Relaxed surfaces of CaAl2O4 (P21)

Miller indices refer to the conventional cell with roughly a = 8.2 Å, b = 8.7 Å, c = 5.0 Å, beta = 94.0°. A slab's termination, or an adsorbate's site, needn't be the most stable one. Unless it was free, the lattice is the bulk crystal's, which may come from another functional.

A (10-1) slab (24 Al, 12 Ca and 48 O atoms), relaxed in r2SCAN:
84
Lattice="8.6306 0 0 0 9.2592 0 0 0 29.5127" pbc="T T F"
O 4.177 7.73 7.418
Al 2.839 7.758 8.505
Al 5.425 8.105 8.577
O 6.678 6.88 8.795
O 1.619 6.571 8.874
Ca 8.46 8.442 8.949
O 1.915 9.253 8.904
O 6.421 0.305 8.953
O 4.156 1.765 9.797
Ca 3.904 3.916 9.858
O 4.074 8.202 9.868
O 1.785 3.713 9.992
Al 3.066 0.476 10.124
Al 5.802 1.356 10.228
Al 1.433 5.414 10.173
Al 7.089 6.309 10.382
O 6.477 2.93 10.681
O 8.442 5.304 10.867
O 7.785 7.791 11.073
O 5.675 5.634 11.182
Ca 0.139 3.037 11.435
O 2.688 5.821 11.404
O 2.708 0.356 11.823
O 5.744 0.459 11.788
Al 5.918 4.056 11.935
Ca 4.329 7.43 11.958
Al 7.251 8.95 12.258
O 8.559 0.841 12.408
O 4.261 3.597 12.392
Al 2.987 4.781 12.798
Al 1.444 0.233 13.027
O 7.122 4.087 13.169
Ca 8.499 6.181 13.218
Ca 4.233 1.416 13.34
O 1.468 4.024 13.266
O 6.893 7.839 13.589
O 1.413 7.884 13.774
O 3.544 5.879 14.049
O 4.19 8.49 14.117
O 1.979 1.342 14.288
Al 2.883 7.419 14.622
Al 1.476 2.973 14.674
Al 5.791 8.359 14.839
Al 7.198 3.913 14.89
O 6.294 0.731 15.225
O 8.505 2.842 15.396
O 7.86 5.453 15.464
O 5.729 3.448 15.738
O 2.578 3.493 15.923
Ca 8.548 0.656 16.172
O 5.783 7.308 16.247
Ca 4.184 5.151 16.295
O 2.807 7.245 16.344
Al 5.759 1.839 16.486
Al 7.302 6.551 16.715
O 4.243 1.231 17.104
O 8.576 7.735 17.121
Al 2.936 2.382 17.254
Ca 0.013 3.902 17.554
Al 1.602 7.276 17.578
O 1.429 1.613 17.725
O 7.023 1.717 17.689
O 7.003 5.511 18.109
Ca 4.455 8.295 18.078
O 1.359 5.698 18.331
O 3.469 3.541 18.44
O 4.127 6.028 18.646
O 2.162 8.402 18.831
Al 2.774 5.023 19.131
Al 1.486 0.716 19.285
Al 5.749 5.918 19.339
Al 7.381 1.597 19.389
O 6.1 7.619 19.521
O 8.389 3.13 19.644
O 8.472 0.308 19.716
Ca 8.219 7.416 19.655
O 2.106 1.768 20.56
O 6.231 2.079 20.609
Ca 4.144 2.89 20.564
O 5.935 4.761 20.639
O 2.362 4.452 20.718
Al 1.11 3.227 20.936
Al 7.154 3.573 21.007
O 8.493 3.602 22.095

A (100) slab (16 Al, 8 Ca and 32 O atoms), relaxed in r2SCAN with the first 26 atoms held:
56
Lattice="5.0717 0 0 0 8.6306 0 0 0 30.3287" pbc="T T F"
O 2.453 0.865 11.732
O 1.222 5.181 11.951
Ca 0.308 0.093 12.091
O 3.96 6.008 13.174
Al 2.795 1.447 13.352
O 3.783 2.903 13.358
Al 0.589 5.678 13.502
O 3.786 0.122 13.964
O 1.352 7.2 13.99
O 1.217 1.569 14.083
Al 3.105 7.144 14.188
Al 0.091 2.862 14.46
O 0.9 4.4 14.657
Ca 0.306 0.039 15.671
O 3.554 6.698 15.828
O 4.495 2.383 16.017
Ca 2.671 4.355 16.174
O 2.077 0.085 17.188
Al 2.886 7.177 17.385
Al 4.943 2.828 17.656
O 1.759 5.884 17.762
O 1.624 2.885 17.855
O 4.262 4.437 17.881
Al 2.388 1.363 18.343
Al 0.181 5.763 18.493
O 4.266 7.218 18.487
O 4.363 6.647 7.743
O 0.075 2.441 7.816
Ca 3.657 4.358 7.985
Ca 0.437 0.125 8.153
O 2.706 0.027 9.014
Al 3.495 7.074 9.178
Al 0.593 2.808 9.431
O 2.387 5.793 9.566
O 2.338 2.853 9.713
O 4.933 4.368 9.816
Al 3.078 1.32 10.157
O 4.842 1.504 10.334
Al 0.825 5.749 10.333
O 4.89 7.209 10.338
Ca 3.316 4.405 11.588
O 4.092 1.702 18.665
Ca 2.654 4.487 19.701
O 1.837 0.779 19.9
O 0.463 5.119 20.115
Ca 4.677 0.178 20.324
O 3.245 6.17 21.267
O 3.043 2.991 21.418
Al 2.084 1.538 21.484
Al 4.928 5.777 21.641
O 0.637 7.301 21.891
Al 2.313 7.415 21.936
O 0.465 1.76 21.998
O 3.037 0.28 22.232
Al 4.546 3.088 22.246
O 5.029 4.568 22.856
